Relaxed structures: amorphous SiO2/HfO2 with an oxide layer of 50% C and 50% Ga

Each slab has the added oxide between SiO2 below and HfO2 above. Learned potentials melted, quenched and relaxed it. DFT then relaxed only its middle, for up to 12 steps.

A slab (C4Ga4Hf24O110Si24), relaxed in r2SCAN:
166
Lattice="10.5 0 0 0 10.5 0 0 0 29" pbc="T T F"
O 2.104 0.169 5.141
O 1.002 2.716 5.078
O 2.278 7.878 5.1
O 9.487 4.816 5.195
O 1.642 5.239 5.207
O 3.65 2.209 5.343
O 10.461 9.365 5.402
Si 0.465 4.179 5.62
Si 2.14 1.703 5.693
Si 1.547 9.244 5.682
O 7.857 9.764 5.749
O 6.905 5.936 5.843
O 4.192 6.049 5.785
Si 2.596 6.413 5.805
O 9.032 7.354 5.786
O 5.622 3.816 5.942
O 6.033 1.217 6.115
Si 8.516 5.862 6.056
Si 9.152 8.893 6.214
Si 4.952 2.414 6.291
Si 5.515 5.344 6.458
Si 6.982 0.121 6.817
O 0.287 3.91 7.21
O 2.01 1.713 7.329
O 1.738 9.137 7.285
O 2.138 6.531 7.36
O 8.753 5.523 7.62
O 6.092 9.52 7.647
O 8.085 0.843 7.8
O 4.447 2.524 7.841
O 9.304 9.105 7.849
O 5.449 5.414 8.094
O 3.814 0.083 8.209
Si 2.284 7.912 8.182
Si 9.769 4.477 8.31
Si 3.244 1.565 8.371
O 3.886 8.082 8.431
Si 4.805 9.402 8.618
Si 8.931 10.367 8.824
O 8.901 3.366 9.083
O 0.201 5.225 9.405
O 1.352 7.877 9.465
O 10.286 0.305 9.644
Si 5.465 5.312 9.777
O 2.854 1.885 9.869
O 7.855 10.208 10.04
O 5.148 9.267 10.168
O 6.852 4.58 10.251
Si 8.187 3.684 10.509
O 4.177 4.587 10.522
O 5.458 6.762 10.528
Si 0.297 5.142 11.011
O 7.756 2.26 11.103
Si 1.463 7.851 11.065
Si 4.655 8.033 11.136
Si 0.137 0.141 11.256
O 3.061 7.672 11.332
Si 7.822 0.655 11.375
Si 2.805 1.466 11.429
O 9.354 4.438 11.438
O 1.659 4.382 11.461
O 0.531 6.638 11.618
O 0.806 9.211 11.608
O 1.233 1.229 11.72
O 3.75 0.221 11.777
Si 3.245 4.267 11.85
O 9.263 0.366 12.093
O 6.516 0.311 12.198
O 3.404 2.701 12.268
O 5.079 8.66 12.569
Si 5.065 10.301 12.687
O 3.652 5.021 13.233
O 7.101 6.099 13.163
O 9.392 7.927 13.743
C 6.541 5.472 13.947
O 4.876 0.449 14.114
O 7.917 2.545 14.114
C 9.593 7.223 14.629
O 2.089 8.923 14.636
O 6.033 4.779 14.747
O 1.821 0.664 14.779
C 8.755 2.684 14.89
Ga 3.907 4.49 14.976
C 1.379 9.969 15.039
O 5.476 7.905 15.081
Ga 3.614 1.087 15.205
O 9.775 6.456 15.499
O 0.295 9.79 15.632
O 9.619 2.858 15.659
Hf 3.637 8.121 15.719
O 3.871 2.839 15.762
O 3.659 5.965 16.009
O 8.092 9.583 16.021
Ga 6.75 8.423 16.215
O 3.736 10.093 16.343
O 7.642 7.283 17.392
Hf 9.401 9.995 17.401
O 8.28 1.31 17.639
O 2.829 7.814 17.558
O 0.251 1.135 17.731
O 5.46 4.502 17.743
O 8.221 4.492 17.712
O 5.389 8.408 17.701
O 5.565 1.209 17.806
O 0.201 4.661 17.782
O 10.357 8.088 17.83
Ga 4.438 2.861 18.045
Hf 9.476 2.874 18.106
Hf 4.032 6.04 18.135
Hf 9.309 6.268 18.053
O 3.069 4.222 18.337
Hf 4.257 10.176 18.272
O 3.149 1.518 18.462
O 7.995 9.671 18.964
Hf 6.987 1.087 19.227
Hf 6.81 8.019 19.234
Hf 1.429 8.085 19.186
Hf 1.433 0.933 19.319
Hf 6.848 4.54 19.251
Hf 1.438 4.707 19.344
O 2.664 9.725 19.393
O 8.119 2.841 19.624
O 5.438 6.34 19.64
O 8.021 6.319 19.62
O 2.636 6.378 19.552
O 0.442 2.837 19.712
O 5.518 2.858 19.749
O 0.155 6.352 19.734
O 0.211 9.821 19.749
O 5.591 9.874 19.8
O 1.405 1.088 21.413
O 6.652 1.084 21.401
O 1.408 4.586 21.42
O 6.655 4.591 21.404
O 1.405 8.081 21.413
O 6.653 8.083 21.408
O 4.125 1.077 21.602
O 9.38 1.087 21.603
O 4.13 4.58 21.61
O 9.381 4.583 21.607
O 4.128 8.077 21.608
O 9.38 8.085 21.601
Hf 5.241 2.829 21.885
Hf 10.498 2.835 21.902
Hf -0.001 6.334 21.898
Hf 5.247 6.33 21.896
Hf 5.242 9.829 21.891
Hf 10.496 9.834 21.893
Hf 2.661 1.076 22.998
Hf 7.908 1.083 22.987
Hf 2.664 4.577 23.003
Hf 7.908 4.583 22.99
Hf 2.661 8.075 22.999
Hf 7.911 8.084 22.99
O 1.369 2.828 23.377
O 3.812 2.823 23.421
O 6.616 2.836 23.353
O 9.056 2.832 23.423
O 1.369 6.336 23.375
O 3.812 6.325 23.426
O 6.618 6.335 23.369
O 9.058 6.336 23.417
O 1.369 9.833 23.365
O 3.812 9.826 23.423
O 6.617 9.839 23.359
O 9.058 9.834 23.416

A slab (C4Ga4Hf24O110Si24), relaxed in r2SCAN:
166
Lattice="10.5 0 0 0 10.5 0 0 0 30" pbc="T T F"
O 3.56 4.599 5.447
O 1.228 3.155 5.649
O 6.222 5.467 5.701
O 5.62 2.829 5.773
O 1.014 5.761 5.8
O 0.452 0.403 6.044
Si 5.069 4.354 6.093
Si 2.032 4.522 6.098
O 8.871 6.285 6.114
O 6.392 0.08 6.158
O 6.923 8.059 6.222
O 0.21 8.219 6.304
Si 7.275 6.494 6.456
Si 0.953 1.858 6.611
Si 10.4 6.647 6.601
Si 6.131 1.59 6.725
Si 7.186 9.444 7.037
Si 10.399 9.663 6.977
O 8.786 9.761 7.147
O 2.431 1.623 7.22
O 7.603 1.926 7.284
O 10.278 2.245 7.665
O 4.848 4.446 7.7
O 2.263 4.556 7.71
O 5.017 1.381 7.878
O 8.531 4.134 8.04
O 7.056 6.276 8.047
Si 8.781 2.547 8.172
O 0.083 6.417 8.211
Si 3.51 1.493 8.412
O 0.661 9.747 8.422
O 6.623 9.384 8.572
Si 3.548 4.322 8.669
Si 7.683 5.137 8.978
O 3.064 0.186 9.221
O 3.448 2.837 9.317
O 8.649 2.142 9.709
Si 10.3 6.028 9.734
Si 1.565 10.26 9.659
O 3.606 5.375 9.869
O 6.613 4.475 9.979
O 8.733 5.831 9.977
O 0.578 4.68 10.249
Si 6.545 9.497 10.186
O 0.823 1.038 10.331
O 6.794 0.536 10.601
O 5.106 8.954 10.721
O 0.156 7.201 10.787
O 1.806 9.153 10.796
Si 7.94 1.573 11.051
O 7.68 8.714 11.062
Si 3.779 5.298 11.481
Si 6.558 4.204 11.601
O 7.136 2.719 11.829
Si 0.909 4.351 11.809
O 9.2 0.996 11.914
Si 0.301 1.274 11.854
O 4.975 4.326 11.939
O 3.967 6.815 11.945
Si 4.663 8.255 12.131
O 0.561 2.844 12.227
O 2.428 4.709 12.15
Si 10.388 7.126 12.377
Si 1.896 9.298 12.411
O 7.367 5.233 12.518
O 10.475 5.453 12.696
Si 7.599 8.468 12.688
O 1.171 0.228 12.776
O 3.47 9.163 12.822
O 8.879 7.417 12.884
O 6.043 7.991 12.957
O 1.015 8.066 13.046
Ga 8.682 5.149 13.731
O 7.833 9.659 13.693
O 8.752 3.296 14.071
O 7.402 1.713 14.815
C 8.091 2.764 15.048
O 9.283 5.866 15.223
Ga 8.049 0.022 15.251
O 9.867 0.538 15.391
O 1.597 3.242 15.44
C 0.623 3.511 15.927
O 10.251 8.909 15.874
O 4.775 7.911 16.034
C 0.015 10.164 16.082
O 8.11 3.261 16.224
C 4.514 6.879 16.468
Ga 9.246 4.698 16.744
O 0.869 0.051 16.927
O 4.226 5.816 16.872
O 7.67 9.962 16.922
O 0.317 5.997 17.229
Hf 9.499 7.452 17.182
O 7.925 6.115 17.291
O 9.872 8.965 18.54
O 9.434 4.128 18.583
O 6.206 1.751 18.716
Hf 7.469 0.235 18.759
O 9.377 1.187 18.906
O 2.413 4.2 18.863
O 5.84 4.348 18.902
O 2.497 9.409 18.928
O 2.464 1.344 18.975
O 2.416 6.679 18.974
O 5.78 6.858 18.996
O 5.549 9.804 19.021
Hf 0.717 0.085 19.087
Hf 0.71 5.412 19.203
Hf 7.484 5.557 19.223
O 9.381 6.638 19.181
Hf 4.115 5.41 19.294
Ga 3.917 0.078 19.517
O 7.71 9.246 20.211
Hf 9.357 2.713 20.306
Hf 2.383 2.801 20.393
Hf 5.961 2.835 20.363
Hf 5.862 8.243 20.429
Hf 2.373 8.05 20.458
Hf 9.413 8.145 20.472
O 0.569 3.904 20.589
O 7.724 3.985 20.562
O 4.125 3.943 20.705
O 0.633 9.274 20.696
O 0.633 1.422 20.818
O 4.211 1.438 20.833
O 7.629 1.465 20.877
O 0.686 6.688 20.896
O 4.102 6.669 20.919
O 7.567 6.786 20.911
O 4.064 9.179 20.909
O 2.381 2.603 22.547
O 5.883 2.606 22.544
O 9.375 2.609 22.549
O 2.397 7.852 22.54
O 5.89 7.855 22.54
O 9.383 7.857 22.547
O 2.386 0.077 22.736
O 5.89 0.08 22.735
O 9.388 0.079 22.739
O 2.389 5.325 22.74
O 5.889 5.327 22.743
O 9.389 5.331 22.75
Hf 0.637 1.193 23.03
Hf 4.137 1.194 23.025
Hf 7.637 1.198 23.027
Hf 0.641 6.44 23.03
Hf 4.141 6.443 23.027
Hf 7.638 6.446 23.032
Hf 2.387 3.857 24.133
Hf 5.886 3.857 24.133
Hf 9.385 3.858 24.137
Hf 2.391 9.105 24.125
Hf 5.89 9.108 24.125
Hf 9.389 9.11 24.13
O 0.631 2.561 24.503
O 4.136 2.563 24.5
O 7.63 2.565 24.505
O 0.646 7.811 24.497
O 4.145 7.814 24.498
O 7.635 7.816 24.505
O 0.641 5.003 24.562
O 4.135 5.006 24.558
O 7.636 5.008 24.562
O 0.639 10.252 24.556
O 4.138 10.256 24.55
O 7.641 10.258 24.553

A slab (C4Ga4Hf24O110Si24), relaxed in r2SCAN:
166
Lattice="10.5 0 0 0 10.5 0 0 0 29" pbc="T T F"
O 8.038 7.598 5.059
O 1.297 8.131 5.144
O 9.515 9.741 5.081
O 1.598 0.231 5.309
O 1.614 5.299 5.261
O 8.597 4.931 5.444
O 6.602 9.758 5.538
O 2.584 2.646 5.558
Si 0.568 9.525 5.642
Si 8.099 9.102 5.688
O 4.185 0.449 6.019
Si 8.619 6.443 6.023
Si 1.216 6.733 5.985
Si 2.69 1.112 6.141
O 0.085 3.268 6.056
Si 1.607 3.85 6.066
O 10.165 6.702 6.424
Si 9.147 3.828 6.52
O 7.977 2.748 6.686
Si 5.559 10.349 6.677
O 2.138 6.81 7.32
O 8.351 9.051 7.3
O 0.426 9.484 7.268
O 6.371 1.012 7.425
O 7.773 6.522 7.395
O 2.039 4.202 7.585
O 2.243 1.185 7.711
O 9.152 0.88 7.886
Si 7.746 1.691 7.881
O 5.19 9.317 7.909
O 9.245 4.48 8.028
Si 9.56 9.828 8.056
Si 2.451 5.575 8.333
Si 8.066 5.465 8.576
O 4.051 5.562 8.578
O 6.657 4.666 8.655
Si 2.752 1.093 9.224
O 4.337 0.838 9.335
O 7.668 2.256 9.39
Si 5.247 9.985 9.408
Si 5.295 5.023 9.524
O 9.8 9.373 9.559
O 1.589 5.801 9.708
O 2.409 2.501 9.941
O 8.407 6.278 9.894
O 6.723 10.423 9.916
O 2.016 10.426 10.081
O 5.609 6.274 10.508
O 4.67 9.009 10.54
Si 7.426 1.228 10.618
O 4.933 3.781 10.572
Si 9.5 9.646 11.115
Si 1.013 5.558 11.213
O 8.777 0.584 11.286
Si 1.88 2.807 11.423
O 0.733 3.93 11.353
Si 8.65 6.808 11.393
O 8.588 8.41 11.585
O 6.616 2.031 11.729
O 10.142 6.281 11.682
Si 1.802 10.339 11.694
O 0.387 9.609 11.966
Si 5.837 6.361 12.106
O 1.624 1.403 12.192
Si 4.733 3.615 12.207
Si 4.592 9.129 12.168
O 3.05 3.575 12.299
O 2.104 6.063 12.304
O 7.446 6.308 12.36
O 3.02 9.574 12.441
O 5.031 7.636 12.69
O 5.232 5.029 12.822
O 5.594 10.152 12.852
Ga 6.294 1.229 13.354
O 4.909 2.557 13.513
Ga 2.264 4.959 13.694
O 0.523 4.338 14.079
O 7.647 1.579 14.479
O 9.328 8.552 14.565
O 3.287 7.263 14.944
O 3.385 4.457 14.96
C 10.357 4.802 15.074
C 10.296 8.865 15.1
O 9.133 4.517 15.228
C 4.357 6.927 15.255
O 4.618 0.637 15.441
Hf 4.205 2.823 15.574
O 5.424 6.599 15.578
O 0.785 9.19 15.644
Hf 8.31 2.644 15.927
O 0.484 5.606 15.885
O 10.224 2.294 16.164
O 5.982 3.095 16.232
C 5.079 0.116 16.501
O 5.601 9.463 16.558
O 2.962 2.967 17.298
O 7.729 1.323 17.481
O 4.991 0.842 17.602
O 2.182 0.338 17.75
O 10.131 0.267 17.701
O 7.415 7.301 17.743
O 2.172 7.577 17.745
O 10.12 7.613 17.667
Hf 0.836 2.021 17.753
O 7.827 4.039 17.809
Hf 0.826 5.991 17.871
Hf 0.825 9.245 18.143
O 0.452 4.027 18.182
Ga 6.477 5.701 18.246
Ga 6.08 8.603 18.238
Hf 6.218 2.535 18.276
O 5.06 6.96 18.448
O 5.201 4.361 18.501
Hf 8.733 0.511 19.167
Hf 3.377 3.741 19.191
O 4.594 9.29 19.222
Hf 3.515 0.5 19.262
Hf 8.785 7.525 19.254
Hf 3.412 7.566 19.3
O 9.959 2.128 19.367
Hf 9.137 4.01 19.367
O 2.44 5.638 19.498
O 10.036 5.886 19.481
O 7.347 9.276 19.531
O 4.672 2.167 19.599
O 9.905 9.231 19.625
O 2.123 2.177 19.724
O 7.464 2.233 19.826
O 7.504 5.707 19.811
O 2.132 9.235 19.778
O 3.327 0.463 21.395
O 8.578 0.463 21.4
O 3.325 3.963 21.398
O 8.577 3.962 21.401
O 3.327 7.463 21.394
O 8.579 7.461 21.4
O 0.799 0.463 21.588
O 6.049 0.463 21.592
O 0.797 3.963 21.592
O 6.047 3.961 21.591
O 0.798 7.463 21.591
O 6.051 7.462 21.591
Hf 1.913 2.214 21.879
Hf 7.165 2.213 21.884
Hf 1.913 5.714 21.878
Hf 7.164 5.711 21.882
Hf 1.914 9.213 21.877
Hf 7.165 9.212 21.881
Hf 4.577 0.461 22.981
Hf 9.83 0.461 22.983
Hf 4.576 3.96 22.982
Hf 9.827 3.962 22.986
Hf 4.578 7.461 22.979
Hf 9.828 7.462 22.984
O 0.475 2.211 23.405
O 3.282 2.214 23.354
O 5.724 2.212 23.409
O 8.534 2.214 23.359
O 0.475 5.713 23.407
O 3.281 5.717 23.353
O 5.722 5.71 23.404
O 8.532 5.714 23.358
O 0.476 9.213 23.404
O 3.283 9.216 23.351
O 5.724 9.211 23.404
O 8.533 9.215 23.357

A slab (C4Ga4Hf24O110Si24), relaxed in r2SCAN:
166
Lattice="10.5 0 0 0 10.5 0 0 0 30" pbc="T T F"
O 3.55 8.438 5.498
O 6.117 7.909 5.559
O 8.722 7.001 5.731
O 0.806 8.001 5.692
O 2.307 5.9 5.939
Si 2.321 7.546 6.12
O 5.354 0.035 6.157
O 6.654 5.325 6.2
Si 4.986 8.916 6.184
Si 7.18 6.887 6.29
O 6.625 2.439 6.562
Si 10.06 7.42 6.596
O 7.717 10.283 7.026
Si 6.469 0.862 7.082
O 0.992 3.598 7.133
Si 6.401 3.985 7.143
Si 1.484 5.181 7.188
O 0.138 6.085 7.357
O 9.618 8.591 7.648
O 4.889 4.062 7.712
O 2.421 7.739 7.735
O 7.299 7.582 7.776
O 4.834 8.659 7.791
Si 8.091 9.01 8.013
O 7.447 4.266 8.342
O 2.571 5.163 8.413
Si 1.266 2.675 8.468
O 0.709 1.144 8.58
Si 3.432 8.661 8.585
O 2.777 10.134 8.578
O 6.251 1.048 8.707
O 2.889 2.609 8.659
Si 3.678 4.028 8.779
Si 1.58 0.132 9.515
O 7.695 9.5 9.51
O 0.629 3.367 9.825
Si 7.755 4.925 9.772
O 9.139 5.758 9.943
O 3.233 7.872 9.948
Si 6.534 0.031 10.029
O 6.516 5.88 10.148
O 0.941 9.3 10.183
O 4.252 4.527 10.253
O 7.673 3.636 10.733
O 5.295 9.63 10.719
O 2.198 0.931 10.771
Si 1.905 8.174 10.894
O 0.938 6.907 11.047
Si 5.261 5.535 11.096
O 7.146 1.027 11.155
Si 9.98 6.178 11.306
Si 0.232 3.275 11.41
O 9.537 2.176 11.643
O 4.766 6.973 11.626
Si 7.926 2.358 11.659
Si 4.55 8.572 11.829
O 10.364 4.732 11.96
O 2.901 8.787 12.065
O 9.047 7.055 12.24
Si 1.9 1.183 12.322
O 1.432 2.726 12.378
O 5.747 4.815 12.463
O 0.948 0.118 13.018
O 3.325 0.993 13.139
O 4.708 2.685 13.101
O 7.332 2.753 13.126
O 5.238 8.888 13.268
Si 6.049 3.656 13.525
O 2.073 6.312 13.532
C 4.279 1.648 13.707
Ga 9.061 7.623 13.959
C 2.703 5.689 14.258
O 0.105 8.462 14.317
Si 1.005 9.764 14.435
O 7.574 8.522 14.48
Si 6.002 8.284 14.574
O 4.744 1.236 14.788
O 9.098 5.885 14.8
O 2.519 9.406 14.874
O 3.327 5.023 14.984
O 5.65 6.784 15.033
O 5.975 4.057 15.055
O 0.43 0.323 15.535
Ga 3.78 10.348 15.717
O 5.318 9.196 15.847
C 9.024 5.749 16.055
Hf 5.257 5.375 16.417
O 8.938 4.561 16.556
O 9.046 6.795 16.807
O 3.868 6.792 17.182
O 3.463 0.619 17.264
O 3.797 3.961 17.315
Hf 0.099 0.409 17.41
Ga 5.122 8.261 17.429
O 8.947 1.654 17.587
O 6.367 6.891 17.809
O 6.341 4.487 17.924
O 9.107 9.423 17.92
Hf 8.128 3.578 18.161
O 1.164 1.786 18.375
C 3.935 3.866 18.547
Hf 8.257 7.623 18.508
O 1.272 9.519 18.457
O 6.57 9.284 18.591
O 6.746 2.008 18.697
O 1.236 5.839 18.754
O 3.883 8.798 18.77
Ga 2.946 0.051 18.883
Hf 7.936 0.359 18.856
Hf 2.991 6.788 19.036
O 3.98 2.781 19.203
O 8.352 5.556 19.156
O 4.102 4.971 19.284
O 9.589 3.5 19.591
Hf 6.212 5.696 19.754
O 9.836 7.512 19.863
O 9.717 0.419 19.956
O 4.465 0.344 20.073
Hf 10.406 5.398 20.076
Hf 0.53 2.139 20.162
O 4.737 7.084 20.247
Hf 0.44 9.143 20.23
Hf 5.563 2.033 20.299
Hf 5.404 9.019 20.32
O 7.153 7.515 20.443
O 1.824 0.394 20.568
O 6.925 0.368 20.64
O 1.355 3.925 20.649
O 6.607 3.873 20.576
O 1.934 7.71 20.559
O 3.584 2.165 22.174
O 8.833 2.162 22.173
O 3.584 5.654 22.173
O 8.833 5.659 22.172
O 3.587 9.155 22.169
O 8.839 9.157 22.172
O 1.054 2.158 22.364
O 6.304 2.159 22.367
O 1.055 5.657 22.364
O 6.305 5.657 22.369
O 1.059 9.158 22.371
O 6.31 9.156 22.361
Hf 7.422 0.409 22.649
Hf 2.171 0.409 22.654
Hf 2.174 3.908 22.655
Hf 7.423 3.908 22.655
Hf 2.174 7.406 22.651
Hf 7.425 7.407 22.655
Hf 4.836 2.158 23.76
Hf 10.085 2.158 23.758
Hf 4.836 5.656 23.761
Hf 10.087 5.657 23.758
Hf 4.839 9.155 23.753
Hf 10.086 9.156 23.76
O 3.539 0.41 24.124
O 8.787 0.411 24.126
O 3.54 3.915 24.134
O 8.791 3.915 24.131
O 3.543 7.408 24.123
O 8.793 7.409 24.13
O 0.73 0.409 24.182
O 5.981 0.405 24.174
O 0.734 3.905 24.181
O 5.984 3.904 24.185
O 0.736 7.405 24.181
O 5.986 7.409 24.181

A slab (C4Ga4Hf24O110Si24), relaxed in r2SCAN:
166
Lattice="10.5 0 0 0 10.5 0 0 0 30" pbc="T T F"
O 10.174 3.996 5.468
O 0.719 6.55 5.536
O 10.313 9.225 5.629
O 7.575 3.194 5.77
O 2.319 4.42 5.847
O 6.128 1.006 5.946
O 9.475 1.37 5.86
O 4.923 3.544 6.121
Si 0.816 5 6.101
Si 9.132 2.937 6.177
Si 0.765 8.012 6.24
O 2.261 8.677 6.3
Si 6.217 2.586 6.447
O 4.152 6.164 6.389
Si 10.264 0.127 6.513
O 5.412 8.695 6.523
Si 3.755 4.588 6.62
O 3.888 0.28 6.7
O 1.303 0.606 6.729
Si 5.433 10.312 6.841
Si 2.505 10.096 7.102
Si 4.936 7.294 7.266
O 0.504 5.069 7.699
O 6.242 6.45 7.713
O 9.269 3.171 7.781
O 0.287 7.834 7.784
O 9.679 10.195 7.976
O 6.409 2.52 8.073
O 8.171 8.088 8.134
O 3.454 4.271 8.183
O 6.099 10.469 8.324
Si 9.619 8.668 8.534
Si 9.75 4.507 8.566
O 4.032 7.667 8.57
O 8.523 5.543 8.692
Si 7.463 6.754 8.706
O 2.544 9.824 8.694
Si 6.594 1.3 9.134
Si 3.678 3.274 9.541
Si 3.393 8.759 9.54
O 4.789 2.09 9.689
O 2.147 2.678 9.868
O 10.354 4.088 10.027
O 9.868 8.487 10.113
O 6.947 6.983 10.209
O 4.574 9.438 10.417
O 7.333 1.236 10.514
O 2.331 7.994 10.454
O 3.887 4.475 10.663
Si 0.946 3.171 10.86
O 0.06 1.979 11.55
Si 9.851 8.498 11.731
Si 7.055 7.06 11.817
Si 2.328 7.828 12.047
Si 4.932 9.363 11.998
Si 6.795 1.467 12.107
O 1.724 4 12.056
Si 3.157 4.8 12.068
O 8.588 7.553 12.209
O 9.686 10.026 12.162
O 6.219 2.951 12.34
O 5.994 8.178 12.322
O 5.69 0.276 12.376
O 6.665 5.615 12.437
O 2.806 6.346 12.403
O 0.75 8.014 12.447
O 3.451 8.911 12.628
Si 9.785 1.06 12.657
O 8.21 1.433 12.889
Si 5.907 4.333 13.159
O 4.28 4.468 13.201
O 0.066 1.174 14.055
O 9.823 5.53 14.167
O 6.49 4.293 14.652
C 9.087 6.255 14.67
O 2.566 10.188 14.918
O 3.923 2.24 15.229
O 8.322 6.983 15.187
O 4.37 8.918 15.211
C 3.114 9.073 15.228
O 5.688 0.808 15.31
Ga 0.886 0.416 15.415
O 2.371 8.073 15.606
C 4.64 1.32 15.76
Ga 6.174 4.597 16.368
O 0.117 9.694 16.573
Ga 5.342 9.717 16.635
O 4.208 0.817 16.921
O 1.159 1.543 16.896
Hf 2.75 2.904 16.856
O 1.676 4.506 16.867
O 6.952 8.991 16.87
O 10.278 7.068 16.994
O 6.455 6.279 17.068
O 9.545 3.797 17.233
O 4.689 3.892 17.218
O 7.352 3.357 17.254
Hf 1.355 8.222 17.337
Hf 8.232 7.673 17.539
C 8.543 3.129 17.611
O 4.253 8.662 18.002
Hf 0.315 5.262 18.117
Ga 5.299 7.118 18.285
Hf 10.484 0.362 18.392
O 8.723 2.137 18.471
O 8.955 5.995 18.741
O 8.979 9.384 18.724
O 3.067 2.658 18.784
O 1.586 6.813 18.798
O 1.64 9.678 18.755
O 4.214 5.869 19.092
O 6.882 7.545 19.248
Hf 4.836 3.758 19.252
O 5.875 2.149 19.75
O 1.174 4.489 19.83
O 0.496 1.481 19.895
O 6.517 4.606 19.926
Hf 3.699 9.6 19.911
O 5.641 9.757 20.088
Hf 2.629 6.001 20.326
Hf 7.642 2.575 20.386
Hf 7.886 5.959 20.401
Hf 7.57 9.414 20.357
Hf 1.998 2.522 20.468
O 8.379 0.745 20.83
O 3.247 0.849 20.826
O 3.407 7.848 20.842
O 3.542 4.172 20.893
O 8.823 4.211 20.93
O 8.639 7.795 20.995
O 2.215 2.535 22.539
O 7.466 2.537 22.544
O 2.206 6.021 22.542
O 7.456 6.021 22.544
O 2.213 9.525 22.541
O 7.465 9.524 22.542
O 4.74 2.53 22.736
O 9.989 2.526 22.734
O 4.732 6.029 22.743
O 9.983 6.023 22.738
O 4.735 9.526 22.738
O 9.99 9.521 22.73
Hf 3.625 0.779 23.026
Hf 8.876 0.773 23.024
Hf 3.619 4.277 23.029
Hf 8.866 4.273 23.03
Hf 3.619 7.776 23.029
Hf 8.871 7.772 23.026
Hf 0.957 2.526 24.122
Hf 6.208 2.529 24.126
Hf 0.952 6.021 24.126
Hf 6.203 6.026 24.13
Hf 0.956 9.522 24.122
Hf 6.206 9.526 24.124
O 2.247 0.778 24.49
O 7.499 0.778 24.491
O 10.308 0.772 24.549
O 2.243 4.275 24.5
O 7.493 4.277 24.505
O 2.244 7.774 24.497
O 7.496 7.774 24.495
O 5.059 0.777 24.552
O 5.052 4.277 24.558
O 10.302 4.273 24.556
O 5.054 7.781 24.559
O 10.304 7.774 24.554
